Relaxed structures: amorphous La47Si32Hf21 oxide

A learned potential made each cell by melting and quenching, and DFT then relaxed it at 0 K.

A cell of the glass, with its volume free (Hf8La16O62Si11), relaxed in r2SCAN+rVV10:
97
Lattice="11.2035 0 0 0 11.2035 0 0 0 11.2035" pbc="T T T"
O 10.151 2.046 0.233
O 1.295 7.812 0.43
Si 10.21 3.616 0.634
La 1.481 5.473 0.556
O 7.981 11.126 0.746
O 10.726 10.317 0.892
O 3.57 1.865 0.959
O 5.157 5.283 1.007
O 6.574 2.859 1.077
Hf 8.916 9.454 1.385
O 4.556 7.757 1.48
O 0.335 3.695 1.691
O 9.089 4.045 1.719
La 0.595 1.155 1.795
O 2.227 10.596 1.798
Hf 0.957 8.97 2.002
O 5.429 10.875 1.952
Si 4.351 6.267 2.06
O 7.58 8.027 2.228
O 2.878 5.679 2.362
Hf 3.708 0.579 2.496
O 10.286 8.182 2.462
La 7.147 4.947 2.563
La 7.271 1.216 2.703
O 9.964 1.444 3.435
O 8.766 10.277 3.4
O 2.169 1.657 3.53
O 5.134 6.272 3.511
O 1.97 8.191 3.532
La 5.562 8.811 3.549
O 0.198 10.466 3.669
O 5.017 1.623 3.771
La 10.488 4.088 3.923
O 8.86 5.772 3.914
Hf 8.933 7.71 3.959
Si 9.98 11.136 4.079
O 7.319 3.247 4.202
O 3.88 10.619 4.355
O 0.58 5.833 4.888
La 2.975 6.093 4.924
O 6.444 10.994 4.93
Si 5.003 0.5 4.978
O 7.328 8.28 4.987
O 3.579 3.841 5.292
La 1.717 9.521 5.34
Hf 2.506 2.21 5.422
O 10.121 7.805 5.621
O 9.742 0.044 5.701
O 0.684 3.072 5.801
O 9.326 3.092 5.796
Si 7.72 3.357 5.763
O 3.882 8.169 5.842
O 4.275 1.209 6.238
Si 11.173 6.67 6.18
O 1.274 0.564 6.255
Hf 10.637 1.678 6.601
O 7.208 4.615 6.621
O 7.023 2.085 6.663
La 7.637 9.765 6.739
O 1.215 7.525 6.821
O 10.629 5.527 7.22
La 4.874 3.474 7.33
Si 4.138 8.867 7.301
O 3.351 5.343 7.382
O 5.526 9.605 7.374
O 2.854 9.884 7.598
O 2.711 2.508 7.652
O 9.206 1.97 8.125
Hf 2.028 0.524 8.245
Si 7.601 1.914 8.216
O 0.358 1.762 8.411
La 1.159 4.081 8.359
O 3.896 7.744 8.509
O 9.346 9.661 8.47
O 7.819 7.485 8.58
La 8.686 5.285 8.658
Si 3.71 6.142 8.74
O 7.246 0.494 8.847
O 7.078 3.197 9.079
O 10.362 7.327 9.326
La 1.274 8.342 9.265
Si 9.069 8.282 9.269
O 0.768 10.557 9.285
O 5.047 5.519 9.4
O 2.336 6.015 9.617
La 9.866 0.296 9.93
O 3.15 0.792 9.892
O 4.637 2.818 9.904
O 5.47 9.422 10.283
O 2.059 3.297 10.493
O 10.544 4.54 10.532
Si 3.274 2.254 10.61
La 5.752 0.201 10.744
O 7.518 5.379 10.734
Hf 6.065 4.03 10.778
La 6.227 7.522 10.837
O 8.564 8.627 10.789

A cell of the glass, with its volume free (Hf7La18O65Si12), relaxed in r2SCAN+rVV10:
102
Lattice="11.3989 0 0 0 11.3989 0 0 0 11.3989" pbc="T T T"
Hf 7.358 7.942 0.027
O 11.169 5.932 0.186
La 6.594 11.175 0.259
La 10.798 1.468 0.389
Si 0.444 4.486 0.403
O 10.325 10.482 0.396
O 2.021 4.675 0.68
O 8.311 2.967 0.832
O 9.313 8.064 0.89
La 2.097 7.009 1.13
O 1.594 0.959 1.262
O 5.182 4.558 1.349
O 4.551 0.681 1.448
O 6.665 9.181 1.433
La 9.086 5.428 1.465
Si 10.339 9.258 1.451
La 3.319 2.898 1.634
O 11.062 3.805 1.676
O 0.548 8.863 1.693
O 6.875 6.596 1.792
Si 5.547 5.813 2.309
O 4.222 6.702 2.53
O 7.176 0.371 2.603
O 10.223 1.544 2.775
O 9.816 9.573 2.974
Hf 8.308 1.952 3.227
O 1.483 6.636 3.21
Hf 5.274 0.601 3.313
La 1.723 11.163 3.31
O 6.214 2.607 3.509
O 1.705 3.659 3.489
O 9.352 6.617 3.517
O 9.026 3.899 3.635
La 7.716 8.451 3.582
O 3.36 1.411 3.731
Hf 11.176 3.212 3.668
O 4.162 10.274 3.696
O 6.054 5.217 3.779
La 11.29 7.83 4.179
Si 5.651 3.796 4.45
O 4.052 3.798 4.474
O 0.684 1.652 4.731
La 3.166 6.081 4.678
O 0.898 9.84 4.94
O 8.716 1.493 5.076
Si 4.487 9.506 5.097
Hf 2.467 2.606 5.167
O 11.08 4.672 5.217
Hf 8.901 5.396 5.196
O 6.02 9.045 5.194
O 5.831 0.67 5.284
O 3.47 8.305 5.376
O 7.462 6.684 5.554
O 9.194 9.07 5.602
La 10.412 11.246 5.746
O 6.185 3.721 6.008
O 1.29 6.711 6.114
O 1.942 4.185 6.426
O 10.061 6.706 6.363
O 4.137 10.495 6.418
Si 4.822 0.608 6.52
O 3.605 1.661 6.513
Si 0.631 5.248 6.474
O 4.68 5.845 6.594
O 8.829 4.179 6.795
Si 9.614 8.192 6.908
O 0.944 0.212 7.145
La 1.948 9.086 7.142
La 7.904 2.064 7.23
Si 5.521 4.655 7.246
La 6.205 7.693 7.238
O 9.162 0.241 7.621
O 10.878 8.992 7.588
O 5.706 0.946 7.842
O 0.182 5.103 8.028
O 8.518 7.941 8.087
O 6.657 5.365 8.181
O 4.716 3.688 8.288
O 3.964 8.191 8.412
Si 1.311 0.426 8.687
La 9.233 5.42 8.731
O 2.474 1.558 9.043
La 2.17 4.143 9.168
O 1.963 10.375 9.154
Hf 4.553 1.765 9.381
La 9.623 10.306 9.408
O 8.551 3.306 9.496
O 0.051 0.632 9.679
Si 4.058 7.599 9.904
O 3.455 6.064 10.013
O 4.661 0.006 10.234
O 5.644 7.377 10.325
O 7.606 9.529 10.286
O 6.35 2.305 10.42
La 5.698 4.856 10.457
O 0.307 3.465 10.557
O 8.563 0.908 10.656
Si 7.969 2.428 10.714
O 3.821 3.118 10.694
O 7.983 5.996 10.799
O 3.326 8.494 11.069
La 2.798 10.773 11.264

A cell of the glass, with its volume free (Hf8La16O62Si11), relaxed in r2SCAN+rVV10:
97
Lattice="11.0892 0 0 0 11.0892 0 0 0 11.0892" pbc="T T T"
La 5.835 5.604 0.038
O 10.641 8.651 0.032
La 0.318 6.444 0.087
O 9.262 5.01 0.384
O 1.439 3.407 0.537
O 3.585 9.77 0.562
O 8.208 0.179 0.7
O 2.78 6.399 0.664
O 3.302 1.295 0.81
O 11.087 1.254 1.129
La 9.005 2.585 1.156
O 7.453 6.54 1.603
Si 8.796 5.681 1.791
La 10.257 10.234 1.803
O 6.48 2.352 1.902
Si 3.361 6.538 2.177
O 10.06 6.621 2.166
Si 3.847 9.624 2.187
O 4.89 5.984 2.358
O 5.415 9.89 2.476
O 3.39 8.133 2.61
La 1.832 2.382 2.686
O 8.424 4.412 2.777
O 2.823 10.691 2.9
O 10.961 3.574 3.1
O 9.203 1.426 3.22
O 2.341 5.795 3.219
O 8.504 9.685 3.175
La 7.107 0.492 3.296
La 6.831 8.032 3.303
La 6.009 4 3.607
O 3.703 3.47 3.746
O 0.474 10.285 3.964
La 0.17 6.369 4.142
Hf 9.499 3.12 4.342
Si 2.024 10.668 4.36
O 6.942 5.983 4.766
O 7.43 2.566 4.921
O 8.953 7.587 4.86
O 2.101 1.073 4.992
Hf 3.069 4.831 5.075
O 9.472 5.036 5.282
O 5.699 8.611 5.322
O 2.866 9.718 5.344
O 1.164 4.785 5.428
Si 8.388 6.209 5.5
O 3.529 6.729 5.551
O 0.563 8.027 5.646
O 7.345 10.653 5.603
La 9.899 9.673 5.661
O 10.605 2.528 5.884
O 5.043 4.386 6.085
Si 6.268 9.7 6.351
Hf 2.324 8.206 6.582
La 5.549 6.686 6.777
O 2.873 3.573 6.958
O 9.288 0.561 7.055
La 7.052 1.533 7.104
O 8.089 6.379 7.078
O 5.275 10.739 7.131
Si 10.107 1.913 7.295
La 2.773 0.834 7.382
Si 4.378 3.882 7.53
La 0.687 4.609 7.632
O 6.976 8.755 7.557
O 1.91 6.499 7.67
O 1.568 9.9 7.73
O 9.029 3.094 7.855
O 3.958 8.139 7.971
O 10.069 8.776 8.033
O 5.072 2.546 8.108
O 0.369 1.747 8.176
O 4.481 5.205 8.497
Hf 8.573 7.623 8.675
O 10.072 6.037 9.05
O 7.193 0.496 9.405
Hf 3.117 6.785 9.381
La 5.476 9.436 9.406
Hf 0.335 9.491 9.375
O 2.353 2.467 9.507
Hf 8.74 4.457 9.469
O 4.041 0.198 9.627
O 7.492 6.159 9.575
O 1.975 5.031 9.729
O 1.629 8.008 9.813
O 9.978 11.081 9.89
O 7.981 9.18 10.005
O 10.144 3.095 10.164
Si 8.381 10.781 10.222
Hf 0.525 1.795 10.343
O 4.872 7.418 10.273
O 7.205 3.541 10.382
O 1.531 10.972 10.362
Si 2.593 3.731 10.529
La 5.532 1.961 10.813
Si 3.056 0.051 10.921
O 4.128 3.875 10.999

A cell of the glass, with its volume free (Hf7La18O65Si12), relaxed in r2SCAN+rVV10:
102
Lattice="11.4578 0 0 0 11.4578 0 0 0 11.4578" pbc="T T T"
O 3.227 8.287 0.052
O 8.193 2.687 0.345
Hf 10.355 5.95 0.344
Hf 8.018 8.337 0.428
La 8.018 0.36 0.505
O 5.323 0.627 0.606
Si 4.672 7.735 0.589
O 4.531 6.144 0.784
O 11.359 1.297 0.989
O 4.515 3.216 1.179
O 2.745 1.231 1.413
Si 4.345 1.626 1.444
O 9.721 7.709 1.6
O 7.155 9.834 1.739
O 0.084 5.267 1.813
La 2.522 5.192 1.899
La 6.246 4.832 2.019
O 8.901 5.17 2.04
O 4.834 8.498 2.077
Si 11.005 0.447 2.349
O 7.152 7.433 2.43
O 9.437 0.101 2.456
O 0.679 10.77 2.58
Si 6.304 8.877 2.71
O 2.166 7.279 2.769
La 0.392 8.484 2.914
La 10.521 3.588 2.983
O 4.619 1.307 3.052
Hf 8.881 6.743 3.247
O 1.738 3.418 3.344
O 4.575 5.577 3.506
O 11.231 1.41 3.683
O 6.279 3.263 3.69
La 2.216 0.989 3.877
Si 5.786 1.818 4.126
O 6.893 0.654 4.295
O 6.15 9.083 4.275
La 3.839 7.604 4.381
O 10.257 7.562 4.416
O 3.225 10.374 4.541
Si 1.548 3.995 4.876
O 8.29 5.737 4.869
La 9.134 0.773 5.026
O 8.989 3.143 4.957
O 11.44 4.421 4.994
O 2.335 5.375 5.207
O 1.487 8.507 5.361
O 4.96 1.853 5.541
La 4.653 4.53 5.661
O 2.12 2.752 5.756
Si 8.437 4.413 5.826
Si 2.354 9.8 5.831
O 10.284 10.349 5.928
La 5.402 10.778 5.959
O 1.428 11.161 6.139
La 0.24 6.43 6.327
O 4.753 6.679 6.275
O 6.952 4.13 6.4
La 8.443 8.391 6.65
O 10.86 1.257 6.895
O 3.527 9.409 6.862
Si 11.339 11.152 6.889
O 9.454 4.748 7.095
O 6.481 9.279 7.115
O 7.74 0.425 7.219
La 6.382 2.367 7.714
La 2.64 1.808 7.878
O 4.715 0.633 8.037
O 4.244 3.441 7.976
O 10.104 7.26 8.039
O 7.343 6.786 8.11
O 1.024 5.438 8.169
La 5.075 7.804 8.245
O 0.235 10.563 8.319
O 8.904 9.806 8.437
Si 8.169 11.217 8.686
La 10.349 2.699 8.808
Hf 8.858 5.824 8.859
O 8.056 3.732 9.178
O 3.722 6.231 9.335
O 1.861 8.354 9.299
O 9.059 0.851 9.527
O 0.855 1.898 9.619
La 10.781 9.032 9.699
O 6.866 11.037 9.697
Hf 1.763 6.267 9.755
O 3.983 10.012 9.802
Hf 4.983 0.275 10.005
O 6.136 2.285 10.086
O 10.248 4.779 10.202
O 3.32 1.457 10.271
La 4.311 4.211 10.298
Si 2.641 9.298 10.355
Si 7.329 3.336 10.611
O 8.824 6.964 10.647
O 1.582 10.415 10.944
O 2.163 4.783 11.041
O 0.283 7.121 11.029
O 6.572 4.683 11.086
Hf 1.547 0.947 11.205
O 6.032 8.1 11.212
O 9.069 9.815 11.241

A cell of the glass, with its volume free (Hf8La16O62Si11), relaxed in r2SCAN+rVV10:
97
Lattice="11.087 0 0 0 11.087 0 0 0 11.087" pbc="T T T"
O 6.694 5.448 0.099
O 7.449 9.451 0.752
La 8.465 7.386 0.853
O 0.376 5.412 0.986
O 4.028 6.68 0.97
Si 10.641 9.758 1.048
O 4.11 2.846 1.095
O 1.179 10.076 1.081
O 5.216 0.348 1.3
La 5.192 9.077 1.443
O 9.977 0.058 1.482
O 7.413 3.244 1.6
La 7.566 0.745 2.022
Si 4.346 1.521 2.021
La 9.832 3.977 2.131
La 5.326 4.695 2.083
La 2.072 7.068 2.305
O 10.461 8.63 2.287
O 1.028 3.074 2.627
O 6.505 7.298 2.61
O 3.05 0.852 2.821
O 3.146 4.91 2.777
O 8.599 5.883 2.87
La 0.659 0.877 3.169
O 3.705 8.393 3.21
O 5.332 1.998 3.27
O 9.458 1.927 3.36
Si 1.976 4.077 3.509
Si 7.337 6.431 3.703
O 6.41 10.165 3.696
O 0.996 5.372 3.855
Si 10.421 8.865 3.913
O 6.269 5.387 4.345
O 0.907 9.301 4.263
O 9.376 10.007 4.294
O 10.205 7.447 4.557
O 2.556 3.277 4.796
La 4.367 0.479 4.869
O 9.866 4.27 4.876
O 7.622 7.519 4.965
La 4.858 7.86 5.019
Hf 9.471 2.424 5.338
Hf 7.539 9.91 5.306
O 0.313 1.698 5.492
Hf 10.95 5.84 5.451
O 7.898 0.773 5.668
Si 1.517 8.871 5.777
O 3.064 9.351 5.819
O 7.598 3.215 6.132
O 3.928 6.08 6.074
O 1.391 7.254 6.051
O 5.424 1.92 6.324
O 5.743 9.827 6.285
Si 7.002 1.781 6.612
La 5.549 4.431 6.639
Si 8.081 7.245 6.597
Hf 1.912 2.762 6.668
O 2.766 0.959 6.917
O 0.927 4.825 6.886
O 9.395 6.33 6.879
O 0.62 9.64 6.854
O 8.329 8.796 6.964
O 6.703 6.636 7.196
O 9.655 2.305 7.367
Hf 2.641 5.898 7.526
O 3.354 3.873 7.555
La 11.061 0.611 7.976
O 7.175 1.279 8.137
La 3.515 10.095 8.125
O 2.622 7.75 8.398
La 9.85 4.256 8.477
O 1.077 2.648 8.56
La 10.758 8.367 8.713
O 7.433 4.524 8.821
O 4.522 5.861 8.848
O 9.531 10.343 8.813
O 5.284 0.011 9.293
Hf 6.497 6.321 9.316
Si 6.138 1.354 9.429
La 7.487 9.766 9.434
O 1.315 10.138 9.445
O 5.449 2.8 9.568
O 10.822 6.147 9.563
O 8.146 7.47 9.576
O 2.191 5.312 9.881
La 3.041 2.979 9.983
O 5.484 8.037 9.991
Hf 3.571 7.233 10.2
O 7.269 1.35 10.629
Hf 7.397 3.516 10.698
O 9.336 3.704 10.744
Si 0.894 5.993 10.668
O 2.568 0.86 10.783
O 3.37 9.352 10.794
Si 2.119 10.414 10.84
O 10.111 8.854 10.943
O 1.568 7.443 11.031

A cell of the glass, with its volume free (Hf7La18O65Si12), relaxed in r2SCAN+rVV10:
102
Lattice="11.3624 0 0 0 11.3624 0 0 0 11.3624" pbc="T T T"
O 8.723 6.074 0.293
O 5.437 6.679 0.315
Si 9.934 9.193 0.336
O 6.171 4.048 0.355
O 10.47 10.699 0.404
O 5.911 9.595 0.592
O 3.916 0.074 0.663
La 1.474 10.893 0.799
La 2.018 3.342 0.951
O 3.634 5.124 1.032
Si 5.246 5.21 1.027
O 3.3 9.063 1.347
Si 4.568 10.119 1.344
La 7.174 7.677 1.483
La 10.883 6.435 1.581
O 4.178 2.618 1.682
O 8.655 1.7 1.911
La 8.07 4.043 1.914
O 1.657 7.022 1.854
O 9.679 8.698 1.883
O 11.276 4.168 2.043
O 1.707 1.192 2.32
O 5.994 5.342 2.524
O 4.937 10.573 2.873
O 9.118 5.66 3.103
O 4.973 7.578 3.422
La 4.141 1.456 3.456
O 10.474 11.284 3.53
Si 0.093 3.848 3.61
La 2.607 8.04 3.573
Hf 8.862 1.25 3.82
O 1.584 3.183 3.81
O 7.888 8.283 3.776
Hf 9.506 9.434 3.806
O 10.48 2.554 3.935
O 7.126 2.435 4.008
O 1.815 10.445 3.991
Hf 0.842 1.065 4.053
O 11.257 8.263 4.193
Hf 5.259 5.9 4.474
O 8.054 10.855 4.486
O 4.78 3.691 4.637
O 0.085 5.003 4.725
La 5.943 9.416 4.659
Si 6.323 3.339 5.113
O 2.481 1.223 5.207
O 6.99 4.82 5.159
O 3.386 6.037 5.243
La 9.292 5.787 5.466
O 4.789 0.092 5.695
O 3.768 8.908 5.688
Si 11.323 8.577 5.81
Hf 2.746 10.599 5.794
O 9.944 9.513 5.885
O 9.315 1.201 6.003
La 2.185 4.026 5.981
O 5.963 7.093 6.051
O 0.394 2.185 6.35
O 6.238 2.578 6.522
O 1.159 9.419 6.485
O 11.069 7.219 6.624
O 9.391 3.71 6.682
O 7.144 9.31 6.716
Si 10.219 2.327 6.836
Hf 8.506 10.82 6.808
Si 6.937 7.744 7.235
O 8.42 7.148 7.347
Hf 5.046 1.078 7.399
O 3.432 2.597 7.531
La 3.759 7.306 7.564
O 6.946 0.402 7.708
O 2.996 11.283 7.693
O 10.117 1.864 8.424
O 1.014 4.195 8.396
O 3.919 5.083 8.365
La 7.747 2.999 8.499
O 5.986 7.913 8.523
O 9.171 10.14 8.511
La 10.317 8.048 8.714
Si 3.987 3.544 8.793
La 1.276 1.787 8.868
O 5.446 2.798 8.965
O 1.43 6.827 8.965
O 7.877 5.119 9.175
Si 3.32 10.552 9.152
O 4.76 0.016 9.307
O 3.498 8.967 9.261
Si 0.739 5.418 9.426
O 10.418 5.712 9.578
La 6.88 10.093 9.683
O 2.024 11.049 9.959
O 3.182 2.994 10.107
Si 8.988 5.177 10.311
O 7.42 1.009 10.38
O 9.156 3.664 10.899
O 1.175 5.23 10.987
O 8.526 8.918 10.951
La 9.615 1.385 11.096
O 0.64 1.727 11.063
O 11.112 8.265 11.07
La 5.32 1.836 11.195
La 2.916 7.077 11.254
